Relaxed structures: Fm-3m Al(100) on P4/mmm Sr2Nb5O9(001)

9 cells of Al(100) on 4 of Sr2Nb5O9(001), with [01-1] along [100]; the film is strained by −1.9% and −1.9% in the plane and +2.3% along its normal. The learned potential PET-MAD placed the film on the substrate, for up to three pairs of terminations. DFT then relaxed up to 6 Å on each side of the interface, with the rest of the substrate held and the rest of the film rigid, and the same atoms of each slab alone.

The interface (Al54Nb20O36Sr8), relaxed in r2SCAN+rVV10:
118
Lattice="8.28 0 0 0 8.28 0 0 0 36" pbc="T T F"
O 2.045 2.054 6.579
O 6.185 2.054 6.579
O 2.045 6.194 6.579
O 6.185 6.194 6.579
Sr 0.017 0.004 6.915
Sr 4.157 0.004 6.915
Sr 0.017 4.144 6.915
Sr 4.157 4.144 6.915
Nb 2.071 2.069 8.528
O 4.137 2.071 8.526
Nb 6.211 2.069 8.528
O 8.277 2.071 8.526
O 2.075 4.136 8.525
O 6.215 4.136 8.525
Nb 2.071 6.209 8.528
O 4.137 6.211 8.526
Nb 6.211 6.209 8.528
O 8.277 6.211 8.526
O 2.075 8.276 8.525
O 6.215 8.276 8.525
O 2.061 2.063 10.482
O 6.201 2.063 10.482
O 2.061 6.204 10.482
O 6.201 6.204 10.482
Sr 0.005 0.003 10.71
Sr 4.145 0.003 10.71
Sr 0.005 4.143 10.71
Sr 4.145 4.143 10.71
O 8.278 2.046 12.363
O 2.093 4.138 12.363
O 6.186 4.138 12.364
O 8.278 6.232 12.363
O 4.138 2.038 12.476
O 4.138 6.239 12.476
O 2.099 8.278 12.476
O 6.179 8.279 12.476
Nb 2.074 2.062 12.591
Nb 6.202 2.062 12.59
Nb 2.074 6.214 12.59
Nb 6.202 6.214 12.591
Nb 0.002 2.066 14.503
Nb 2.073 4.136 14.503
Nb 6.206 4.142 14.503
O 8.279 4.139 14.465
Nb 8.276 6.212 14.503
O 4.139 4.139 14.555
O 8.279 8.279 14.555
Nb 2.066 0.002 14.657
Nb 4.136 2.072 14.657
Nb 4.142 6.206 14.657
O 4.139 8.279 14.666
Nb 6.213 8.276 14.656
O 8.278 2.119 16.544
O 2.019 4.14 16.544
O 6.259 4.138 16.544
O 0 6.159 16.544
Nb 2.004 2.134 16.665
Nb 6.272 2.132 16.669
Nb 2.006 6.146 16.668
Nb 6.274 6.144 16.666
O 1.942 0 16.764
O 4.138 2.197 16.763
O 4.14 6.081 16.764
O 6.338 8.278 16.763
Al 6.857 0.001 18.672
Al 4.141 2.714 18.673
Al 4.138 5.564 18.672
Al 1.427 8.278 18.673
Al 6.842 2.701 19.349
Al 1.44 5.579 19.349
Al 1.44 2.7 19.351
Al 6.841 5.579 19.351
Al 4.143 8.279 19.438
Al 0.002 1.341 21.234
Al 2.802 4.14 21.232
Al 5.483 4.14 21.234
Al 0.002 6.939 21.233
Al 2.763 1.379 21.31
Al 5.522 1.38 21.311
Al 0.002 4.14 21.285
Al 2.763 6.9 21.31
Al 5.522 6.901 21.312
Al 1.378 0 23.26
Al 4.142 0 23.309
Al 6.907 0 23.261
Al 1.381 2.762 23.273
Al 4.142 2.765 23.261
Al 6.905 2.762 23.274
Al 1.381 5.518 23.273
Al 4.143 5.515 23.261
Al 6.905 5.518 23.274
Al 0.003 1.38 25.257
Al 2.763 1.38 25.257
Al 5.523 1.38 25.257
Al 0.003 4.14 25.257
Al 2.763 4.14 25.257
Al 5.523 4.14 25.257
Al 0.003 6.9 25.257
Al 2.763 6.9 25.257
Al 5.523 6.9 25.257
Al 1.381 2.759 27.304
Al 4.141 2.759 27.304
Al 6.9 2.759 27.304
Al 1.381 5.519 27.304
Al 4.141 5.519 27.304
Al 6.9 5.519 27.304
Al 1.381 8.279 27.304
Al 4.141 8.279 27.304
Al 6.9 8.279 27.304
Al 0.001 1.377 29.361
Al 2.761 1.377 29.361
Al 5.521 1.377 29.361
Al 0.001 4.138 29.361
Al 2.761 4.138 29.361
Al 5.521 4.138 29.361
Al 0.001 6.897 29.361
Al 2.761 6.897 29.361
Al 5.521 6.897 29.361

The strained slab of Fm-3m Al(100) alone (Al54), relaxed in r2SCAN+rVV10:
54
Lattice="8.28 0 0 0 8.28 0 0 0 24" pbc="T T F"
Al 1.394 0.007 7.086
Al 4.154 0.007 7.086
Al 6.914 0.007 7.086
Al 1.394 2.767 7.086
Al 4.154 2.767 7.086
Al 6.914 2.767 7.086
Al 1.394 5.527 7.086
Al 4.154 5.527 7.086
Al 6.914 5.527 7.086
Al 0.014 1.387 9.082
Al 2.774 1.387 9.082
Al 5.534 1.387 9.082
Al 0.014 4.147 9.082
Al 2.774 4.147 9.082
Al 5.534 4.147 9.082
Al 0.014 6.907 9.082
Al 2.774 6.907 9.082
Al 5.534 6.907 9.082
Al 1.394 0.007 11.011
Al 4.154 0.007 11.011
Al 6.914 0.007 11.011
Al 1.394 2.767 11.011
Al 4.154 2.767 11.011
Al 6.914 2.767 11.011
Al 1.394 5.527 11.011
Al 4.154 5.527 11.011
Al 6.914 5.527 11.011
Al 0.014 1.387 13.021
Al 2.774 1.387 13.021
Al 5.534 1.387 13.021
Al 0.014 4.147 13.021
Al 2.774 4.147 13.021
Al 5.534 4.147 13.021
Al 0.014 6.907 13.021
Al 2.774 6.907 13.021
Al 5.534 6.907 13.021
Al 1.392 0.006 15.067
Al 4.152 0.006 15.067
Al 6.912 0.006 15.067
Al 1.392 2.766 15.067
Al 4.152 2.766 15.067
Al 6.912 2.766 15.067
Al 1.392 5.526 15.067
Al 4.152 5.526 15.067
Al 6.912 5.526 15.067
Al 0.013 1.385 17.125
Al 2.773 1.385 17.125
Al 5.533 1.385 17.125
Al 0.013 4.145 17.125
Al 2.773 4.145 17.125
Al 5.533 4.145 17.125
Al 0.013 6.905 17.125
Al 2.773 6.905 17.125
Al 5.533 6.905 17.125

The interface (Al54Nb20O36Sr8), relaxed in r2SCAN+rVV10:
118
Lattice="8.28 0 0 0 8.28 0 0 0 38.4" pbc="T T F"
O 2.065 0.002 7.559
O 6.205 0.002 7.559
O 0.001 2.073 7.562
O 4.141 2.073 7.562
O 2.065 4.143 7.559
O 6.205 4.143 7.559
O 0.001 6.213 7.562
O 4.141 6.213 7.562
Nb 2.075 2.077 7.68
Nb 6.215 2.077 7.68
Nb 2.075 6.217 7.68
Nb 6.215 6.217 7.68
Nb 0.001 2.069 9.619
Nb 4.141 2.069 9.619
Nb 2.073 4.134 9.62
Nb 6.213 4.134 9.62
Nb 0.001 6.209 9.619
Nb 4.141 6.209 9.619
Nb 2.073 8.274 9.62
Nb 6.213 8.274 9.62
O 0.001 4.139 9.743
O 4.141 4.139 9.743
O 0.001 8.279 9.743
O 4.141 8.279 9.743
Nb 2.072 2.071 11.659
Nb 6.212 2.071 11.659
Nb 2.072 6.21 11.659
Nb 6.212 6.21 11.659
O 2.07 0 11.809
O 6.21 0 11.809
O 0 2.07 11.809
O 4.14 2.07 11.809
O 2.07 4.14 11.809
O 6.21 4.14 11.809
O 0 6.21 11.809
O 4.14 6.21 11.809
Sr 4.156 0.002 13.635
Sr 8.269 0.001 13.639
Sr 4.167 4.107 13.624
Sr 8.255 4.105 13.628
O 2.075 1.979 13.722
O 6.208 2.218 13.709
O 6.208 6.052 13.723
O 2.079 6.33 13.752
O 6.21 8.262 15.352
O 2.073 4.147 15.493
O 0.002 2.037 15.638
Nb 2.073 2.026 15.704
O 4.142 2.039 15.651
Nb 6.213 2.032 15.693
O 0.016 6.177 15.688
Nb 2.073 6.179 15.668
O 4.132 6.175 15.705
Nb 6.214 6.185 15.707
O 6.215 4.118 15.895
O 2.074 8.252 15.867
O 6.22 1.679 17.526
O 2.063 2.383 17.546
Sr 0.106 4.066 17.497
Sr 4.034 4.062 17.496
O 6.225 6.611 17.528
Sr 4.277 8.248 17.537
Sr 8.162 8.253 17.54
O 2.066 5.954 17.696
Al 2.074 6.08 19.524
Al 2.08 0.347 20.603
Al 2.08 3.469 20.626
Al 4.649 6.012 20.61
Al 7.783 6.013 20.615
Al 4.844 3.242 20.695
Al 7.594 3.244 20.696
Al 4.846 0.5 20.763
Al 7.596 0.502 20.764
Al 0.729 1.884 22.641
Al 3.432 1.883 22.642
Al 6.22 4.66 22.628
Al 6.22 7.362 22.645
Al 6.22 1.883 22.673
Al 0.715 4.657 22.691
Al 3.445 4.656 22.691
Al 0.722 7.38 22.683
Al 3.439 7.38 22.683
Al 2.08 0.5 24.618
Al 4.836 0.491 24.59
Al 7.605 0.491 24.59
Al 2.08 3.258 24.625
Al 4.834 3.262 24.593
Al 7.606 3.262 24.593
Al 2.08 6.016 24.62
Al 4.841 6.016 24.621
Al 7.599 6.016 24.621
Al 0.7 1.877 26.599
Al 3.46 1.877 26.599
Al 6.22 1.877 26.599
Al 0.7 4.637 26.599
Al 3.46 4.637 26.599
Al 6.22 4.637 26.599
Al 0.7 7.397 26.599
Al 3.46 7.397 26.599
Al 6.22 7.397 26.599
Al 2.078 0.496 28.646
Al 4.838 0.496 28.646
Al 7.598 0.496 28.646
Al 2.078 3.256 28.646
Al 4.838 3.256 28.646
Al 7.598 3.256 28.646
Al 2.078 6.016 28.646
Al 4.838 6.016 28.646
Al 7.598 6.016 28.646
Al 0.699 1.874 30.703
Al 3.459 1.874 30.703
Al 6.219 1.874 30.703
Al 0.699 4.634 30.703
Al 3.459 4.634 30.703
Al 6.219 4.634 30.703
Al 0.699 7.394 30.703
Al 3.459 7.394 30.703
Al 6.219 7.394 30.703
